Relaxed structures: amorphous As40P15S45

A learned potential made each cell by melting and quenching, and DFT then relaxed it at 0 K.

A cell of the glass, with its volume free (As39P15S44), relaxed in r2SCAN+rVV10:
98
Lattice="13.5427 0 0 0 13.5427 0 0 0 13.5427" pbc="T T T"
P 8.15 0.096 0.113
P 4.704 13.322 0.217
As 6.812 10.4 0.281
As 12.89 0.574 0.721
P 9.793 12.218 0.739
S 9.296 4.393 0.828
As 10.606 7.405 0.913
S 0.354 8.274 1.045
S 1.17 1.715 1.418
S 1.582 5.268 1.645
As 7.197 5.007 1.765
S 7.075 7.311 1.812
As 11.987 9.237 1.784
As 7.062 0.995 2.04
As 10.928 5.225 2.136
S 0.018 12.306 2.098
S 5.436 12.962 2.165
As 9.011 8.014 2.733
S 9.342 11.677 2.745
As 1.822 13.503 2.726
S 4.734 5.541 2.921
As 3.044 4.118 2.988
S 10.281 1.335 3.504
As 8.491 13.456 3.827
S 9.712 6.152 3.852
As 13.045 6.853 4.014
S 12.309 8.976 4.033
S 1.755 7.195 4.274
As 4.569 9.305 4.373
S 1.024 1.068 4.623
S 7.779 3.038 4.65
P 9.866 3.082 4.581
S 6.194 10.813 4.57
P 2.356 5.287 4.991
S 1.633 11.359 5.041
S 4.865 0.626 5.236
S 0.503 4.299 5.515
As 7.288 4.924 5.825
S 5.266 7.757 5.917
S 8.681 8.36 6.148
As 2.967 9.907 6.196
As 12.785 5.949 6.348
S 11.459 11.715 6.348
As 1.398 13.231 6.305
As 12.859 10 6.739
As 6.575 11.05 6.749
P 3.806 13.484 6.701
As 10.766 3.126 6.797
S 5.772 3.538 6.848
P 6.906 8.673 6.898
S 0.88 7.168 7.414
As 9.225 4.933 7.528
S 2.729 2.825 7.622
As 4.293 11.373 7.685
S 9.044 0.096 7.828
As 4.113 4.623 7.959
S 11.523 8.671 8.116
P 3.894 1.3 8.53
P 9.809 1.895 8.544
As 10.864 12.305 8.469
S 0.496 10.938 8.565
S 12.407 0.383 8.81
As 6.536 7.592 8.942
As 8.014 3.331 9.035
P 13.064 7.539 9.001
S 2.441 0.203 9.648
As 8.536 10.153 9.678
As 8.847 7.709 9.892
P 0.528 9.353 9.868
S 0.434 3.087 10.08
S 4.571 4.072 10.149
As 6.117 9.843 10.081
S 2.562 9.388 10.308
P 10.96 4.606 10.389
S 6.344 12.696 10.762
S 8.988 4.187 10.934
As 4.178 6.155 10.9
As 11.652 0.617 10.95
As 1.818 1.613 11.326
P 12.284 2.897 11.259
S 9.563 11.099 11.444
S 11.522 6.141 11.486
S 12.886 9.525 11.521
As 1.754 6.316 11.626
S 8.101 7.443 11.99
As 0.191 13.338 11.993
As 6.156 8.615 12.206
As 2.745 8.519 12.388
S 8.796 1.471 12.461
P 6.449 12.43 12.693
S 12.6 3.213 13.185
As 0.902 9.951 13.246
S 4.708 1.674 13.312
As 2.452 4.57 13.255
S 6.311 4.551 13.281
As 4.567 5.94 13.381
P 9.122 10.291 13.374
S 3.153 12.137 13.488

A cell of the glass, with its volume free (As41P15S46), relaxed in r2SCAN+rVV10:
102
Lattice="13.7109 0 0 0 13.7109 0 0 0 13.7109" pbc="T T T"
P 1.752 1.095 0.108
S 10.767 8.243 0.067
As 9.061 13.268 0.107
P 6.824 0.427 0.262
S 8.108 5.305 0.54
As 4.807 9.425 0.614
S 3.584 1.864 0.692
S 6.827 2.37 0.696
S 10.79 2.832 0.72
As 0.157 7.531 0.654
S 2.337 6.923 0.751
S 12.855 5.517 0.945
As 3.088 11.245 0.9
As 6.179 6.358 1.099
As 0.886 4.151 1.534
S 6.003 12.822 1.505
As 9.222 6.582 2.032
S 13.113 12.877 2.113
P 0.839 0.587 2.157
S 4.959 4.806 2.245
As 0.02 10.325 2.173
As 13.228 2.455 2.825
S 7.268 7.429 2.797
S 2.131 10.252 2.794
S 8.968 0.652 3.033
P 6.537 3.759 3.249
S 2.432 0.259 3.413
As 9.94 12.363 3.443
S 9.83 5.049 3.683
S 5.607 1.93 3.858
As 11.909 7.862 4.052
As 10.472 1.869 4.257
As 2.687 3.601 4.33
S 12.867 9.968 4.255
S 8.228 11.231 4.438
S 1.81 5.7 4.568
S 4.486 7.666 4.648
S 4.9 11.635 4.587
S 9.847 8.392 4.812
As 0.514 2.698 5.075
As 6.819 12.789 5.173
P 1.321 0.497 5.303
S 6.3 4.5 5.308
As 11.282 13.411 5.284
As 9.128 6.333 5.411
P 5.721 2.557 5.917
As 6.154 8.56 5.94
S 12.625 7.008 6.045
As 3.166 6.589 6.127
S 9.3 2.366 6.155
P 4.761 10.447 6.338
As 3.507 3.119 6.624
As 9.339 0.174 6.735
S 2.839 0.879 6.655
As 11.095 5.495 6.752
S 1.808 8.313 6.765
P 6.439 11.553 7.259
S 11.633 10.849 7.471
As 0.115 11.428 7.498
S 7.978 10.486 7.9
S 6.011 5.684 8.1
As 12.576 0.995 8.224
As 5.265 7.822 8.168
S 10.048 6.395 8.622
As 11.989 8.931 8.636
S 10.454 0.259 8.686
S 5.486 12.618 8.798
S 0.036 6.154 8.869
As 1.701 7.814 8.954
S 0.159 13.073 9.086
As 0.396 9.872 9.533
S 4.333 11.063 9.65
S 3.444 1.577 9.798
As 10.41 3.266 9.787
As 7.055 8.604 9.776
P 5.605 5.393 10.115
S 6.296 3.42 10.162
As 7.93 0.633 10.434
As 12.621 2.291 10.364
P 10.614 5.548 10.461
S 10.532 9.123 10.524
S 3.734 5.555 10.657
As 12.972 5.707 10.944
P 5.222 9.629 10.894
As 11.241 12.284 10.925
P 4.745 2.206 11.086
S 6.927 6.593 11.139
As 8.862 2.617 11.629
As 8.815 12.334 11.574
As 5.878 0.22 11.777
As 13.643 7.973 11.849
S 1.818 3.663 11.98
As 12.186 0.559 12.091
P 11.635 9.148 12.268
S 1.72 13.388 12.51
S 6.039 10.426 12.651
As 3.12 8.323 12.793
S 12.011 11.129 12.794
As 3.916 3.638 12.891
S 1.828 10.202 13.004
P 10.269 1.496 13.079
P 0.481 2.848 13.329

A cell of the glass, with its volume free (As39P15S44), relaxed in r2SCAN+rVV10:
98
Lattice="13.6089 0 0 0 13.6089 0 0 0 13.6089" pbc="T T T"
As 1.088 5.911 0.048
S 8.617 2.263 0.12
As 8.723 6.372 0.247
S 12.55 13.436 0.168
P 0.047 11.637 0.261
S 1.935 11.787 0.597
S 3.737 4.342 1.192
As 10.738 12.538 1.216
S 2.478 1.139 1.279
P 10.583 7.397 1.347
As 12.174 10.527 1.763
S 7.194 12.623 1.765
As 7.231 7.725 1.889
As 0.487 2.454 2.031
S 1.271 8.836 2.076
As 0.146 6.83 2.276
P 2.798 2.822 2.417
P 9.272 8.611 2.657
S 4.338 10.645 2.663
S 7.057 5.728 3.01
P 7.523 0.322 3.128
S 9.319 1.513 3.058
S 6.057 1.783 3.222
S 12.293 4.045 3.19
P 10.714 13.606 3.402
S 13.111 11.48 3.528
S 4.158 7.465 3.62
S 1.479 5.744 3.751
As 0.927 9.73 4.108
As 2.783 11.463 4.077
As 5.463 9.387 4.159
As 0.744 1.304 4.269
P 5.457 6.065 4.316
S 9.72 12.037 4.367
S 4.488 4.316 4.609
P 13.4 4.777 4.727
S 11.68 8.421 4.876
As 11.987 1.239 4.987
As 9.447 8.09 4.973
P 7.984 13.075 5.167
As 6.263 2.777 5.292
As 9.598 5.592 5.259
S 0.852 3.128 5.627
S 6.85 11.61 5.768
As 4.046 10.477 6.022
S 4.682 1.495 6.208
P 6.156 6.913 6.233
S 8.377 0.987 6.362
S 2.564 8.877 6.596
As 12.548 7.587 6.761
As 11.688 13.043 6.751
S 13.416 11.482 6.853
As 7.778 5.368 6.97
As 11.292 5.448 7.023
S 4.593 6.18 7.419
S 2.34 13.593 7.797
S 12.382 1.021 8.161
P 5.333 1.823 8.246
As 3.958 8.226 8.257
S 8.212 7.07 8.372
As 11.001 8.701 8.408
As 5.433 13.108 8.638
As 1.664 1.94 8.735
As 1.015 11.928 8.665
As 10.241 6.467 9.132
S 3.75 2.843 9.162
S 6.792 10.162 9.177
As 7.808 12.917 9.517
S 2.268 7.515 9.55
S 8.529 1.516 9.928
As 12.883 13.295 9.92
S 12.647 8.805 9.982
S 11.603 3.552 10.081
S 6.838 4.444 10.434
As 13.526 4.656 10.501
P 6.746 2.314 10.602
P 5.727 9.915 10.799
S 3.847 10.801 10.85
As 1.213 0.901 10.937
S 10.269 11.119 10.863
As 4.482 13.012 10.924
S 5.45 7.848 11.23
As 3.385 6.774 11.372
P 11.672 9.921 11.483
As 6.824 12.801 11.836
S 0.001 10.675 12.014
As 11.592 2.61 12.13
S 8.949 7.799 12.114
As 0.457 2.881 12.217
As 12.571 6.119 12.327
S 6.732 10.656 12.481
As 6.054 4.726 12.556
P 6.94 2.568 12.841
As 3.925 3.298 12.801
S 2.096 7.815 12.879
S 11.371 4.509 13.385
As 10.247 9.177 13.358
S 5.237 1.557 13.537

A cell of the glass, with its volume free (As41P15S46), relaxed in r2SCAN+rVV10:
102
Lattice="13.6922 0 0 0 13.6922 0 0 0 13.6922" pbc="T T T"
As 11.88 11.33 0.115
As 8.06 6.546 0.335
As 1.341 0.583 0.418
As 12.392 7.022 0.479
S 6.173 13.379 0.542
P 6.172 1.7 1.123
S 13.124 2.824 1.085
As 10.331 8.247 1.061
S 8.334 10.722 1.138
S 2.453 7.405 1.336
As 1.534 5.287 1.417
S 1.651 10.276 1.403
S 3.593 4.367 1.638
S 8.222 1.969 1.678
S 6.707 7.735 1.749
As 11.278 3.957 1.825
S 11.614 9.967 1.862
As 7.087 12.165 2.222
S 0.335 13.189 2.162
As 3.186 2.277 2.525
S 10.64 0.165 2.748
P 1.348 8.615 2.693
As 12.366 6.014 2.817
P 8.569 0.341 2.949
P 1.784 11.83 2.939
S 3.576 12.653 2.977
S 5.379 1.97 3.073
S 8.881 5.395 3.059
As 6.751 6.16 3.364
As 10.223 7.19 3.386
As 3.312 9.046 4.03
As 0.353 3.119 4.237
S 9.529 11.198 4.603
P 2.659 3.123 4.707
S 6.545 9.678 4.691
As 3.418 6.725 4.783
As 11.157 0.712 4.938
S 8.051 0.762 4.919
As 12.797 10.776 4.909
As 13.603 0.795 5.013
As 7.226 7.61 5.367
As 6.39 12.896 5.629
As 1.176 11.917 5.657
S 3.034 1.396 5.848
S 11.462 4.798 5.754
S 1.509 6.626 6.044
P 2.317 9.83 6.007
As 11.022 12.119 6.041
As 7.878 10.834 6.102
S 8.149 4.621 6.168
As 12.541 8.746 6.371
As 13.479 4.009 6.498
As 5.042 7.301 6.582
As 10.003 3.633 7
S 5.119 5.083 7.149
P 1.089 8.39 7.151
As 13.098 1.681 7.313
As 4.042 10.569 7.402
S 6.201 0.051 7.688
As 1.852 1.473 7.851
S 0.599 11.989 7.968
As 7.15 5.266 8.088
S 11.654 9.733 8.267
S 9.849 0.592 8.495
S 2.167 3.564 8.609
S 10.116 6.897 8.724
S 7.047 8.951 8.888
As 2.621 12.069 8.923
P 10.464 4.799 9.067
As 7.492 12.455 9.138
S 7.471 3.269 9.179
S 3.384 7.216 9.25
P 3.69 9.122 9.332
As 4.224 2.949 9.402
S 12.22 4.14 9.55
P 11.628 8.133 9.622
S 13.299 7.297 10.075
P 5.716 9.605 10.172
P 9.709 0.772 10.444
S 2.304 10.243 10.364
S 5.611 11.685 10.366
P 8.78 4.262 10.523
S 1.385 1.193 10.817
S 7.72 0.162 10.909
As 3.66 1.102 10.981
S 9.277 10.396 11.381
S 9.666 2.65 11.527
As 6.016 5.771 11.548
S 11.136 13.647 11.549
S 4.135 3.197 11.63
P 10.804 8.888 11.665
As 7.737 7.593 11.774
As 0.794 13.035 12.043
S 12.516 10.061 12.053
P 5.865 8.93 12.346
S 4.559 7.296 12.483
As 13.176 3.701 12.66
S 1.244 5.132 12.862
As 9.491 11.879 13.089
S 2.684 12.709 13.226
As 11.147 5.093 13.273
S 6.776 4.749 13.428

A cell of the glass, with its volume free (As39P15S44), relaxed in r2SCAN+rVV10:
98
Lattice="13.5464 0 0 0 13.5464 0 0 0 13.5464" pbc="T T T"
P 12.411 2.074 0.29
S 4.877 0.504 0.518
As 6.944 1.336 0.513
As 2.854 3.421 0.787
As 2.092 5.756 1.04
P 7.56 5.928 1.075
As 12.517 5.063 1.4
As 5.489 10.085 1.389
S 3.519 8.937 1.475
S 9.622 12.314 1.534
P 10.572 2.229 1.629
As 0.53 11.892 1.598
S 0.251 8.269 1.68
As 0.859 2.194 1.836
S 10.466 4.295 2.048
As 7.517 12.957 1.962
S 8.114 7.497 2.062
As 4.064 6.868 2.233
S 7.191 4.259 2.288
As 11.841 7.331 2.312
S 2.558 12.7 2.339
S 0.088 3.933 3.048
As 0.336 9.94 3.21
S 11.552 1.323 3.263
S 4.415 3.411 3.478
S 11.657 10.266 3.46
P 5.334 11.246 3.484
As 10.117 13.07 3.68
S 8.135 0.644 3.786
S 2.775 6.798 4.114
As 7.041 5.425 4.261
S 6.606 9.728 4.334
As 2.702 2.35 4.463
As 3.336 10.407 4.498
As 2.194 12.59 4.596
As 12.162 6.465 4.685
As 4.175 0.485 5.172
S 9.993 6.827 5.17
As 5.757 3.525 5.3
As 9.193 4.712 5.352
As 4.447 7.017 5.617
As 11.547 9.929 5.749
S 13.008 8.17 5.881
As 2.15 4.214 6.02
S 6.91 12.186 6.3
P 12.67 13.278 6.316
P 6.427 10.173 6.378
S 13.273 11.122 6.506
S 10.711 13.449 6.629
P 4.159 10.304 6.691
As 4.34 4.874 6.889
As 2.97 8.318 7.173
S 8.189 4.988 7.393
S 7.343 8.917 7.508
As 3.951 0.525 7.635
As 12.444 5.336 7.672
S 7.655 1.125 7.841
S 12.805 3.097 7.826
As 2.734 11.919 7.841
S 0.031 0.161 8.33
As 1.444 3.527 8.312
As 6.173 13.048 8.314
P 9.803 4.037 8.463
S 0.94 5.788 8.559
S 3.812 7.792 9.165
As 6.856 2.719 9.263
P 11.823 0.084 9.521
S 10.939 5.515 9.459
S 11.569 11.498 9.557
As 4.823 9.733 9.826
S 3.034 11.347 9.942
S 7.344 6.481 10.024
S 8.869 3.244 10.195
As 9.91 8.879 10.536
S 6 1.413 10.894
S 0.181 9.034 10.97
S 2.651 1.683 11.244
As 10.161 11.238 11.301
As 13.409 0.435 11.36
P 3.5 5.185 11.368
S 0.343 4.23 11.605
P 12.474 2.712 11.707
As 7.734 0.337 11.942
P 7.652 6.779 11.892
S 4.87 9.155 11.87
P 0.019 10.952 11.88
As 11.87 8.149 11.995
P 2.297 3.398 12.073
S 6.873 11.836 12.217
S 8.582 8.598 12.371
S 5.295 4.676 12.514
S 2.485 6.599 12.481
S 8.772 5.283 12.996
S 11.933 0.153 13.159
As 11.669 10.348 13.153
As 4.795 11.886 13.169
P 5.859 6.563 13.304
S 1.546 10.892 13.398

A cell of the glass, with its volume free (As41P15S46), relaxed in r2SCAN+rVV10:
102
Lattice="13.859 0 0 0 13.859 0 0 0 13.859" pbc="T T T"
S 6.864 8.366 0.001
P 13.672 10.801 0.311
P 8.128 11.435 0.31
S 2.98 3.611 0.447
P 8.564 9.126 0.538
S 1.931 10.624 0.517
As 0.723 5.751 0.574
S 12.93 7.289 0.571
As 5.806 11.443 0.786
S 7.958 3.286 1.043
S 9.114 12.972 0.984
S 11.132 4.661 1.244
As 10.947 2.393 1.28
S 13.234 2.248 1.353
P 2.563 0.584 1.792
As 5.995 13.615 2.048
P 3.683 2.516 2.139
As 13.193 4.344 2.189
As 7.452 5.162 2.187
S 8.921 8.244 2.435
As 11.143 10.925 2.414
S 13.424 10.988 2.414
S 3.894 13.274 2.95
As 1.347 7.467 3.214
S 7.455 10.876 3.349
S 2.206 3.313 3.446
As 10.957 8.652 3.407
As 3.687 6.632 3.454
S 10.624 1.94 3.558
S 4.394 8.767 3.675
As 9.238 5.373 3.901
As 5.997 4.241 3.991
As 2.351 9.741 3.972
P 7.156 12.878 4.009
S 10.677 12.292 4.148
S 0.013 13.854 4.435
S 7.131 2.378 4.45
As 9.254 3.094 4.913
As 7.186 6.188 5.013
S 0.775 6.377 5.095
As 7.634 9.626 5.28
P 13.259 3.054 5.42
As 3.291 3.553 5.429
P 10.047 9.27 5.547
As 5.49 12.075 5.521
S 13.11 10.275 5.636
As 1.812 13.127 5.619
As 2.914 6.028 5.813
P 12.866 0.961 6.075
As 11.172 11.302 6.089
S 2.284 9.571 6.223
S 12.004 4.236 6.566
S 5.113 0.109 6.677
P 1.32 3.073 6.663
S 7.326 11.324 6.725
S 10.348 7.842 6.853
As 0.874 11.142 6.989
P 0.975 0.853 7.167
As 7.7 5.801 7.397
As 4.796 7.984 7.574
S 5.724 4.729 7.846
S 1.337 4.176 8.273
As 7.182 8.087 8.281
As 12.063 3.159 8.603
S 9.957 2.194 8.705
As 6.053 13.539 8.724
S 6.793 1.859 8.874
S 3.743 11.301 8.955
S 1.102 0.525 9.063
As 4.538 6.084 9.188
P 3.881 9.352 9.274
S 1.978 8.461 9.502
S 11.271 4.952 9.744
S 11.932 13.544 9.71
As 9.946 12.4 9.755
P 5.03 2.356 9.946
As 9.184 3.962 9.866
S 4.329 0.32 10.038
As 13.09 11.589 10.107
As 6.483 7.03 10.437
S 7.736 10.419 10.62
S 12.477 8.035 11.073
As 10.371 8.824 11.108
As 5.134 8.945 11.302
S 8.6 13.539 11.354
As 11.108 11.142 11.5
P 0.706 12.607 11.709
As 1.672 8.632 11.764
S 9.18 2.975 11.923
P 7.622 11.847 11.971
As 5.707 2.271 12.208
As 2.461 10.999 12.213
S 5.947 4.506 12.37
S 0.05 4.99 12.374
S 3.589 7.639 12.373
S 5.726 12.456 12.545
As 3.199 2.176 12.585
As 12.054 6.255 12.558
As 8.12 4.623 13.059
S 10.346 8.666 13.475
S 13.593 12.86 13.53
S 3.281 0.176 13.695
